Relaxed structures from a DFT study of gaseous IrCp(C2H4); name: (cyclopentadienyl)(ethylene)iridium

They can include metastable forms and fragments. An ion may have rearranged or come apart. Learned potentials proposed many of the starting structures.

The cation of IrCp(C2H4) (7 C, 9 H and 1 Ir atoms, charge +1, doublet), relaxed in ωB97X-D3(BJ):
17
pbc="F F F"
Ir -0.075 -0.662 0.048
C 1.022 1.143 0.234
C -0.376 1.35 0.615
C -0.622 0.599 1.804
C 0.573 -0.137 2.096
C 1.61 0.267 1.193
H 1.531 1.622 -0.602
H -1.08 2.012 0.111
H -1.569 0.534 2.341
H 0.691 -0.849 2.914
H 2.638 -0.097 1.186
C -0.015 -1.006 -2.075
C -1.353 -0.853 -1.67
H 0.402 -2.016 -2.197
H 0.508 -0.218 -2.626
H -1.966 -1.746 -1.478
H -1.918 0.058 -1.894

The anion of IrCp(C2H4) (7 C, 9 H and 1 Ir atoms, charge -1, doublet), relaxed in ωB97X-D3(BJ):
17
pbc="F F F"
Ir -0.092 -0.335 -0.211
C 1.067 1.48 0.497
C -0.302 1.632 0.899
C -0.624 0.567 1.803
C 0.549 -0.246 1.946
C 1.6 0.321 1.151
H 1.613 2.146 -0.172
H -0.974 2.432 0.586
H -1.574 0.42 2.316
H 0.636 -1.131 2.577
H 2.625 -0.043 1.084
C 0.015 -1.163 -2.11
C -1.386 -1.059 -1.662
H 0.456 -2.171 -2.185
H 0.362 -0.516 -2.932
H -1.919 -1.996 -1.426
H -2.053 -0.338 -2.16
